Relaxed structures from a DFT study of Cl on O's site in amorphous In-Ga oxide (In:Ga = 1:1)

They can include metastable forms and reference structures, such as a clean host or a free molecule. Learned potentials proposed many of the starting structures, and made any amorphous part.

A periodic cell (ClGa36In36O107, charge +1), relaxed in r2SCAN:
180
Lattice="13.2311 0 0 0 13.2311 0 0 0 13.2311" pbc="T T T"
O 5.075 1.352 0.001
O 3.211 11.792 0.024
In 3.065 0.737 0.105
Ga 0.866 3.444 0.085
O 6.732 3.909 0.201
In 11.268 1.09 0.35
O 6.96 6.721 0.295
O 9.139 5.083 0.365
In 4.853 10.594 0.359
O 4.326 8.586 0.797
In 10.989 4.321 0.887
O 1.908 4.684 0.921
O 12.566 5.557 0.935
O 12.783 2.587 1.071
O 9.316 11.786 1.144
O 4.595 5.774 1.168
Ga 0.277 9.144 1.184
O 1.813 7.629 1.289
Ga 7.655 5.165 1.438
O 6.279 11.642 1.407
In 6.009 2.495 1.614
O 11.87 10.106 1.611
O 12.269 13.054 1.568
O 1.966 0.779 1.88
O 9.758 1.328 1.929
Ga 3.422 4.639 1.979
In 5.653 7.451 1.981
In 7.87 10.366 1.992
O 1.554 10.022 2.215
O 4.064 2.957 2.257
Ga 3.013 8.864 2.255
In 0.766 6.03 2.385
O 4.202 0.099 2.537
O 4.022 10.462 2.639
In 2.448 11.932 2.639
Ga 9.325 12.882 2.623
Ga 11.071 8.704 2.726
Ga 12.072 11.572 2.743
In 0.109 1.181 2.809
O 7.187 3.878 2.793
O 12.924 7.955 2.754
O 9.311 9.162 2.758
O 10.39 4.095 2.88
O 7.205 6.372 2.852
Ga 5.929 12.726 2.892
O 6.695 1.206 3.124
O 6.632 9.01 3.182
Ga 3.254 1.601 3.259
Ga 10.264 2.364 3.392
O 2.526 5.334 3.415
O 10.383 6.968 3.369
O 7.866 12.068 3.515
O 4.043 7.858 3.569
O 0.419 12.206 3.566
O 10.636 12.27 3.79
O 1.595 2.211 4.014
O 12.878 5.338 4.039
Ga 11.042 5.424 4.043
In 8.492 7.716 4.04
O 11.84 1.787 4.189
Ga 6.679 5.02 4.202
O 11.779 9.865 4.162
In 5.092 9.876 4.338
Ga 13.211 8.649 4.455
O 5.461 12.008 4.644
O 9.188 1.572 4.675
Ga 3.442 6.395 4.652
Ga 7.351 1.8 4.798
O 4.881 5.12 4.76
O 2.627 12.379 4.796
O 4.224 1.636 4.932
O 1.65 7.127 5.023
O 1.147 9.807 5.211
O 7.771 6.099 5.283
Ga 0.986 11.648 5.346
In 10.851 0.348 5.49
O 6.869 3.466 5.528
Ga 4.149 13.082 5.522
In 7.431 11.925 5.605
Ga 1.406 2.74 5.724
O 10.58 4.795 5.702
Ga 0.232 5.992 5.673
O 9.347 8.81 5.728
O 12.355 7.621 5.768
In 10.807 10.359 5.881
In 4.725 3.402 6.038
O 12.51 12.273 6.038
O 3.928 9.669 6.053
O 6.764 9.98 6.101
O 6.891 0.635 6.173
O 0.181 4.013 6.363
In 8.62 4.71 6.514
In 2.22 8.555 6.502
O 9.467 11.985 6.464
O 3.775 6.938 6.638
O 2.741 3.555 6.734
O 1.405 1.334 6.999
In 11.472 3.357 6.987
Ga 8.107 8.996 7.024
O 11.703 1.287 7.228
In 5.191 8.615 7.237
O 9.434 2.948 7.305
O 1.381 11.566 7.317
O 4.252 13.131 7.347
Ga 13.227 0.182 7.388
O 0.52 6.441 7.48
Ga 12.583 7.965 7.626
O 11.902 9.832 7.59
O 6.944 7.808 7.765
O 4.701 2.571 8.075
In 6.045 0.81 8.176
Ga 2.817 2.112 8.193
O 1.06 8.931 8.215
O 8.776 5.674 8.306
Ga 9.052 11.786 8.342
In 0.845 4.638 8.404
Ga 3.934 6.236 8.413
O 8.815 9.902 8.438
O 5.548 5.328 8.516
Ga 0.075 10.721 8.545
In 2.862 12.159 8.637
O 7.369 12.39 8.634
Cl 4.945 10.679 8.788
O 12.011 4.309 8.864
O 11.363 7.575 8.932
O 7.119 2.512 8.955
Ga 8.943 2.576 9.001
O 13.081 12.565 9.038
O 4.154 7.998 9.054
O 2.609 5.371 9.225
Ga 5.816 3.741 9.426
In 7.237 6.536 9.403
O 10.505 11.587 9.375
O 2.624 0.749 9.51
O 1.661 2.982 9.484
In 10.347 5.899 9.614
In 10.511 9.39 9.622
O 9.542 0.952 9.669
In 11.452 0.038 10.111
O 9.665 3.737 10.231
O 12.77 9.734 10.205
O 2.059 10.932 10.175
O 5.528 0.355 10.319
In 1.622 8.784 10.257
O 9.002 7.532 10.459
In 6.466 11.759 10.498
Ga 1.317 1.387 10.733
Ga 4.845 8.763 10.701
O 12.675 1.622 10.75
O 7.034 4.831 10.774
O 4.822 3.197 10.901
In 11.781 3.516 10.891
In 2.716 4.157 10.99
O 6.183 7.537 10.999
Ga 8.843 0.527 11.349
O 1.291 7.089 11.369
O 11.177 5.511 11.467
Ga 5.752 1.694 11.564
O 3.258 8.874 11.582
O 5.617 10.255 11.616
O 8.164 12.073 11.568
O 0.429 4.333 11.725
O 3.81 5.73 11.719
O 10.517 10.074 11.727
O 7.646 1.815 11.846
O 1.47 0.028 11.997
In 8.52 3.776 12.023
Ga 12.296 9.783 12.035
Ga 1.866 11.48 11.961
O 10.485 13.163 12.049
In 7.961 7.958 12.176
O 2.17 2.462 12.262
In 12.84 6.379 12.259
In 5.696 5.423 12.357
O 10.556 2.862 12.645
Ga 9.3 11.083 12.681
In 2.915 7.196 12.826
O 0.625 10.406 12.777
O 12.436 8.261 13.074
O 8.118 9.682 13.195

A periodic cell (ClGa36In36O107, charge +1), relaxed in HSE06:
180
Lattice="13.2311 0 0 0 13.2311 0 0 0 13.2311" pbc="T T T"
O 5.056 1.362 0.004
In 3.057 0.731 0.091
Ga 0.871 3.444 0.08
O 6.717 3.886 0.205
In 11.278 1.117 0.345
O 6.926 6.702 0.305
O 9.107 5.071 0.371
In 4.838 10.585 0.359
O 4.322 8.573 0.796
In 10.969 4.362 0.879
O 12.553 5.577 0.935
O 1.882 4.653 0.981
O 12.804 2.571 1.058
O 9.306 11.755 1.122
O 4.643 5.714 1.237
Ga 0.263 9.152 1.191
O 1.81 7.614 1.284
Ga 7.619 5.158 1.44
O 6.271 11.602 1.413
O 12.276 13.068 1.548
In 5.988 2.496 1.629
O 11.87 10.102 1.645
O 1.985 0.755 1.875
O 9.756 1.312 1.909
Ga 3.411 4.63 2.011
In 5.631 7.43 2
In 7.869 10.341 1.984
Ga 3.007 8.852 2.247
O 1.57 10.025 2.169
O 4.058 2.947 2.284
In 0.76 6.026 2.389
O 4.205 0.076 2.552
O 4.011 10.448 2.639
Ga 9.33 12.863 2.587
Ga 12.086 11.598 2.72
In 2.453 11.92 2.654
In 0.129 1.184 2.778
O 7.164 3.88 2.791
O 12.931 7.966 2.771
Ga 11.064 8.711 2.755
O 9.297 9.143 2.772
O 10.419 4.082 2.871
O 7.2 6.369 2.861
Ga 5.936 12.715 2.881
O 6.696 1.197 3.117
O 6.616 9 3.173
Ga 3.259 1.579 3.265
Ga 10.272 2.346 3.367
O 2.518 5.353 3.432
O 10.389 6.964 3.384
O 7.876 12.059 3.493
O 4.028 7.855 3.571
O 0.432 12.196 3.55
O 10.644 12.274 3.754
O 1.601 2.185 4.018
Ga 11.048 5.414 4.043
In 8.492 7.687 4.037
O 11.849 1.759 4.136
O 12.882 5.364 4.055
Ga 6.669 5.006 4.21
O 11.75 9.851 4.201
In 5.092 9.869 4.322
Ga 13.193 8.656 4.474
O 5.474 11.989 4.631
O 9.205 1.572 4.664
Ga 3.442 6.396 4.671
Ga 7.367 1.784 4.795
O 4.878 5.115 4.783
O 2.635 12.371 4.799
O 4.231 1.612 4.934
O 1.66 7.118 5.079
O 1.157 9.812 5.178
O 7.769 6.079 5.282
Ga 0.994 11.653 5.345
In 10.88 0.33 5.443
O 6.863 3.443 5.516
Ga 4.166 13.061 5.517
In 7.443 11.909 5.572
Ga 1.409 2.739 5.72
O 10.583 4.793 5.701
Ga 0.232 5.997 5.697
O 9.315 8.759 5.745
O 12.369 7.636 5.797
In 10.762 10.285 5.908
In 4.73 3.374 6.02
O 3.954 9.661 6.042
O 12.562 12.315 6.032
O 6.779 9.989 6.116
O 6.917 0.607 6.166
O 0.187 4.003 6.372
O 9.476 11.954 6.436
In 8.635 4.733 6.525
In 2.23 8.594 6.483
O 2.757 3.536 6.718
O 3.784 6.959 6.655
O 1.409 1.339 6.997
In 11.465 3.377 7.001
Ga 8.091 8.988 7.047
O 11.682 1.312 7.169
O 9.432 2.99 7.331
In 5.182 8.623 7.257
O 1.426 11.506 7.319
O 4.285 13.104 7.341
Ga 13.204 0.238 7.374
O 0.455 6.403 7.512
O 11.915 9.849 7.593
Ga 12.588 7.955 7.656
O 6.923 7.833 7.815
O 4.711 2.558 8.056
In 6.061 0.804 8.171
Ga 2.826 2.122 8.182
O 1.064 8.901 8.196
O 8.76 5.681 8.319
Ga 9.047 11.794 8.314
In 0.832 4.626 8.424
Ga 3.92 6.251 8.421
O 8.867 9.907 8.416
Ga 0.107 10.747 8.52
O 5.523 5.333 8.552
In 2.873 12.171 8.621
O 7.38 12.396 8.657
Cl 4.955 10.684 8.809
O 12.011 4.287 8.875
O 11.329 7.614 8.945
O 7.113 2.513 8.959
Ga 8.935 2.61 9.02
O 13.075 12.591 8.998
O 4.133 8.016 9.063
O 2.596 5.383 9.237
O 10.505 11.646 9.347
Ga 5.803 3.731 9.428
In 7.21 6.517 9.426
O 2.619 0.754 9.484
O 1.685 2.991 9.478
In 10.307 5.944 9.647
In 10.59 9.483 9.575
O 9.554 0.994 9.679
In 11.46 0.076 10.098
In 1.645 8.803 10.221
O 12.794 9.765 10.18
O 2.061 10.944 10.154
O 5.544 0.36 10.326
O 9.647 3.768 10.259
O 8.926 7.438 10.502
In 6.474 11.776 10.518
Ga 1.325 1.399 10.72
O 12.687 1.654 10.714
Ga 4.848 8.787 10.699
O 6.993 4.818 10.8
O 4.804 3.183 10.892
In 11.776 3.541 10.898
In 2.72 4.154 10.987
O 6.144 7.532 11.011
Ga 8.859 0.532 11.346
O 1.271 7.144 11.361
O 11.206 5.538 11.451
Ga 5.751 1.697 11.574
O 3.256 8.902 11.567
O 5.628 10.268 11.623
O 8.19 12.071 11.56
O 0.436 4.351 11.734
O 10.542 10.095 11.689
O 7.65 1.809 11.846
O 3.765 5.698 11.817
Ga 1.868 11.487 11.943
O 1.49 0.037 11.973
In 8.495 3.774 12.032
Ga 12.317 9.789 12.014
O 10.514 13.217 12.031
In 7.912 7.925 12.188
O 2.168 2.467 12.254
In 12.851 6.393 12.265
In 5.666 5.4 12.388
O 10.578 2.898 12.657
Ga 9.291 11.041 12.665
In 2.883 7.247 12.797
O 0.614 10.44 12.767
O 12.45 8.281 13.066
O 8.14 9.639 13.193
O 3.233 11.798 13.209

A periodic cell (ClGa36In36O107, charge -1), relaxed in r2SCAN:
180
Lattice="13.2311 0 0 0 13.2311 0 0 0 13.2311" pbc="T T T"
In 3.054 0.712 0.081
Ga 0.875 3.412 0.076
O 3.159 11.755 0.127
O 6.627 3.928 0.173
In 11.266 1.108 0.265
In 4.827 10.567 0.339
O 9.069 5.044 0.355
O 6.859 6.693 0.35
In 10.953 4.327 0.836
O 4.299 8.611 0.892
O 12.754 2.598 1.044
O 1.829 4.655 1.011
O 12.495 5.608 0.962
O 9.285 11.765 1.064
O 4.43 5.839 1.21
Ga 0.262 9.142 1.234
Ga 7.572 5.113 1.411
O 1.775 7.622 1.383
O 6.242 11.589 1.402
O 12.317 13.076 1.46
In 5.964 2.454 1.552
O 11.872 10.108 1.677
O 1.971 0.805 1.857
O 9.765 1.336 1.851
In 5.576 7.434 2.048
In 7.859 10.349 1.992
Ga 3.351 4.637 2.064
O 1.55 10.023 2.241
O 4.047 2.961 2.255
In 0.695 6.047 2.438
Ga 3.001 8.876 2.358
O 4.198 0.101 2.497
Ga 9.335 12.878 2.52
In 2.463 11.919 2.625
O 9.291 9.106 2.685
Ga 12.105 11.633 2.673
In 0.11 1.19 2.764
O 7.151 3.811 2.767
O 10.381 4.065 2.839
O 7.114 6.292 2.837
O 12.884 7.988 2.824
Ga 11.06 8.723 2.807
O 4.011 10.436 2.813
Ga 5.91 12.692 2.865
O 6.683 1.176 3.059
Ga 3.241 1.587 3.248
O 6.621 8.971 3.225
Ga 10.275 2.33 3.347
O 10.348 6.927 3.324
O 7.895 12.065 3.444
O 2.438 5.319 3.505
O 0.44 12.226 3.526
O 3.995 7.839 3.669
O 10.682 12.345 3.657
In 8.416 7.619 3.909
O 1.589 2.229 3.984
Ga 10.982 5.391 4.019
O 12.813 5.36 4.079
O 11.857 1.787 4.157
Ga 6.623 4.947 4.194
O 11.698 9.841 4.288
Ga 13.22 8.673 4.545
In 5.128 9.807 4.492
O 9.199 1.572 4.627
O 5.496 12.004 4.609
Ga 7.366 1.824 4.711
O 4.823 5.074 4.712
Ga 3.365 6.371 4.732
O 2.64 12.429 4.781
O 4.206 1.616 4.923
O 1.477 7.236 5.002
O 7.7 6.043 5.247
O 1.192 9.852 5.24
In 10.942 0.279 5.437
Ga 1.037 11.683 5.365
O 6.831 3.44 5.496
In 7.496 11.993 5.53
Ga 4.193 13.056 5.496
O 9.126 8.555 5.612
Ga 1.393 2.765 5.689
O 10.563 4.787 5.693
Ga 0.118 6.063 5.703
O 12.242 7.712 5.874
In 4.685 3.397 6.013
In 10.649 9.987 6.039
O 12.675 12.388 6.032
O 6.922 0.676 6.101
O 6.763 10.14 6.17
O 0.148 3.998 6.336
O 4.042 9.696 6.252
O 9.548 12.051 6.297
In 8.608 4.748 6.505
In 2.326 8.601 6.517
O 3.504 6.81 6.596
O 2.706 3.585 6.72
Ga 7.943 8.857 6.944
O 1.432 1.353 6.963
In 11.458 3.336 6.983
O 11.696 1.269 7.261
O 9.409 2.997 7.297
O 4.437 12.945 7.305
Ga 0.051 0.212 7.433
O 1.531 11.57 7.403
O 0.381 6.396 7.517
Ga 12.605 7.989 7.732
O 12.035 9.9 7.663
O 9.282 9.891 7.781
O 6.635 8.105 7.95
In 5.261 9.81 7.937
O 4.666 2.5 7.989
In 6.106 0.803 8.098
Ga 9.073 11.77 8.115
Ga 2.809 2.055 8.163
O 8.728 5.892 8.197
O 1.104 8.872 8.229
In 0.9 4.596 8.332
Ga 3.91 6.38 8.348
O 7.341 12.236 8.401
O 5.468 5.36 8.468
Ga 0.279 10.745 8.612
In 3.155 11.992 8.694
O 12.045 4.262 8.847
O 7.066 2.558 8.851
Ga 8.884 2.611 8.976
O 11.29 7.656 9.012
O 13.064 12.577 9.063
O 2.627 5.389 9.193
O 3.902 8.142 9.153
O 10.372 11.696 9.344
O 2.62 0.641 9.414
Ga 5.718 3.74 9.377
In 7.111 6.552 9.374
O 1.67 2.923 9.454
In 10.701 9.623 9.533
O 9.44 0.983 9.625
In 10.274 5.918 9.618
In 11.389 0.128 10.023
O 5.617 0.291 10.2
O 9.627 3.798 10.162
In 1.762 8.636 10.217
Cl 8.05 9.545 10.175
O 12.845 9.772 10.243
O 2.125 10.835 10.184
In 6.462 11.602 10.3
Ga 1.332 1.302 10.67
O 6.848 4.728 10.692
O 12.69 1.612 10.754
O 4.691 3.063 10.772
O 8.735 6.785 10.787
Ga 4.729 8.716 10.81
In 11.809 3.533 10.859
In 2.668 4.125 10.944
O 5.997 7.427 11.092
Ga 8.759 0.548 11.322
O 11.221 5.5 11.435
O 1.3 7.028 11.401
Ga 5.721 1.644 11.466
O 5.363 10.336 11.523
O 7.989 12.158 11.627
O 0.447 4.325 11.736
O 10.561 10.17 11.719
O 7.598 1.894 11.769
O 3.716 5.634 11.801
O 3.183 8.831 11.776
In 8.455 3.876 11.925
O 1.554 13.191 11.924
O 10.432 0.001 11.962
Ga 1.891 11.394 11.978
Ga 12.32 9.818 12.063
In 7.878 7.901 12.226
O 2.147 2.42 12.254
In 5.642 5.464 12.314
In 12.829 6.39 12.279
O 10.55 2.893 12.572
Ga 9.179 11.058 12.594
O 0.591 10.477 12.866
In 2.877 7.102 12.955
O 12.452 8.284 13.087
O 5.062 1.31 13.154
O 8.031 9.655 13.21

A periodic cell (ClGa36In36O107, charge -1), relaxed in HSE06:
180
Lattice="13.2311 0 0 0 13.2311 0 0 0 13.2311" pbc="T T T"
In 3.044 0.714 0.075
Ga 0.878 3.422 0.073
O 3.181 11.767 0.092
O 6.602 3.925 0.17
In 11.279 1.135 0.271
O 6.836 6.689 0.345
In 4.822 10.566 0.313
O 9.044 5.022 0.355
In 10.938 4.362 0.834
O 4.307 8.626 0.906
O 12.779 2.586 1.04
O 1.812 4.642 1.047
O 12.493 5.615 0.953
O 9.269 11.741 1.056
O 4.43 5.841 1.236
Ga 0.256 9.146 1.237
Ga 7.541 5.117 1.403
O 1.78 7.614 1.381
O 6.223 11.549 1.419
O 12.326 13.091 1.447
In 5.945 2.461 1.557
O 11.877 10.107 1.7
O 9.767 1.319 1.839
O 1.985 0.794 1.856
In 7.855 10.332 1.994
Ga 3.344 4.643 2.077
In 5.562 7.43 2.064
O 1.566 10.032 2.194
O 4.042 2.966 2.273
In 0.694 6.05 2.438
Ga 3 8.877 2.358
O 4.193 0.086 2.515
Ga 9.339 12.861 2.5
Ga 12.122 11.654 2.645
In 2.469 11.914 2.649
In 0.128 1.197 2.744
O 9.282 9.082 2.676
O 7.127 3.82 2.751
O 10.405 4.054 2.833
O 7.107 6.296 2.837
O 12.89 7.994 2.829
Ga 11.056 8.727 2.823
O 3.987 10.428 2.853
Ga 5.906 12.684 2.86
O 6.675 1.173 3.047
O 6.615 8.965 3.235
Ga 3.244 1.58 3.25
Ga 10.278 2.316 3.328
O 10.35 6.923 3.34
O 7.898 12.06 3.432
O 2.436 5.333 3.516
O 0.45 12.219 3.517
O 10.689 12.332 3.632
O 3.989 7.832 3.669
In 8.418 7.606 3.906
O 1.593 2.207 3.993
Ga 10.992 5.384 4.018
O 11.857 1.755 4.114
O 12.819 5.376 4.082
Ga 6.62 4.932 4.194
O 11.676 9.806 4.316
In 5.127 9.806 4.492
O 9.2 1.569 4.61
Ga 13.207 8.657 4.563
O 5.504 11.998 4.606
Ga 7.367 1.808 4.705
O 4.828 5.071 4.734
Ga 3.37 6.371 4.742
O 2.641 12.416 4.798
O 4.207 1.598 4.924
O 1.47 7.237 5.028
O 7.723 6.011 5.229
O 1.183 9.845 5.233
In 10.949 0.261 5.4
Ga 1.037 11.674 5.367
O 6.82 3.418 5.477
In 7.505 11.991 5.509
Ga 4.199 13.043 5.499
O 9.094 8.549 5.615
Ga 1.395 2.754 5.693
O 10.58 4.78 5.692
Ga 0.12 6.059 5.716
O 12.242 7.698 5.894
In 4.691 3.371 5.996
In 10.63 9.953 6.048
O 12.688 12.394 6.024
O 6.93 0.659 6.098
O 4.057 9.662 6.249
O 6.766 10.162 6.183
O 0.161 3.993 6.341
O 9.549 12.037 6.281
In 8.64 4.776 6.514
In 2.321 8.609 6.516
O 3.487 6.809 6.606
O 2.723 3.551 6.713
O 1.42 1.354 6.974
In 11.463 3.344 6.99
Ga 7.93 8.875 6.953
O 11.68 1.284 7.188
O 9.416 3.039 7.324
O 4.44 12.932 7.311
Ga 0.018 0.24 7.417
O 1.539 11.524 7.409
O 0.346 6.37 7.535
Ga 12.599 7.974 7.749
O 12.024 9.888 7.655
O 9.28 9.894 7.782
In 5.263 9.824 7.93
O 4.681 2.494 7.979
O 6.634 8.117 7.962
In 6.11 0.797 8.099
Ga 9.079 11.774 8.101
Ga 2.817 2.06 8.156
O 8.721 5.897 8.215
O 1.097 8.852 8.227
In 0.894 4.587 8.345
Ga 3.897 6.379 8.352
O 7.363 12.261 8.426
O 5.458 5.369 8.499
Ga 0.255 10.744 8.584
In 3.129 12.005 8.689
O 7.073 2.549 8.863
O 12.063 4.218 8.851
Ga 8.889 2.629 8.993
O 11.269 7.672 9.022
O 13.043 12.583 9.028
O 2.619 5.385 9.199
O 3.888 8.137 9.16
O 10.377 11.71 9.329
O 2.617 0.647 9.405
Ga 5.727 3.736 9.375
In 7.098 6.556 9.376
O 1.692 2.93 9.455
In 10.703 9.642 9.531
O 9.472 1.015 9.647
In 10.243 5.951 9.649
In 11.398 0.122 10.045
O 5.63 0.291 10.208
O 9.618 3.819 10.187
In 1.785 8.657 10.207
Cl 8.059 9.554 10.178
O 12.844 9.795 10.223
O 2.155 10.84 10.195
In 6.479 11.614 10.303
Ga 1.337 1.321 10.665
O 12.697 1.625 10.723
O 6.84 4.732 10.705
O 4.698 3.061 10.765
O 8.706 6.803 10.793
Ga 4.739 8.732 10.79
In 11.812 3.548 10.863
In 2.681 4.122 10.941
O 5.984 7.427 11.086
Ga 8.775 0.552 11.326
O 11.249 5.527 11.41
O 1.297 7.076 11.409
Ga 5.722 1.643 11.472
O 5.39 10.336 11.516
O 8.015 12.159 11.62
O 0.451 4.337 11.739
O 10.573 10.185 11.709
O 7.603 1.888 11.778
O 3.206 8.832 11.77
In 8.433 3.869 11.93
O 3.695 5.611 11.855
O 1.566 13.208 11.913
O 10.453 0.038 11.969
Ga 12.331 9.823 12.045
Ga 1.89 11.411 11.974
O 2.147 2.431 12.25
In 7.837 7.902 12.222
In 5.63 5.461 12.312
In 12.843 6.401 12.278
O 10.584 2.924 12.585
Ga 9.17 11.031 12.59
O 0.582 10.501 12.848
In 2.874 7.129 12.946
O 12.466 8.298 13.078
O 5.045 1.322 13.156
O 8.037 9.634 13.213
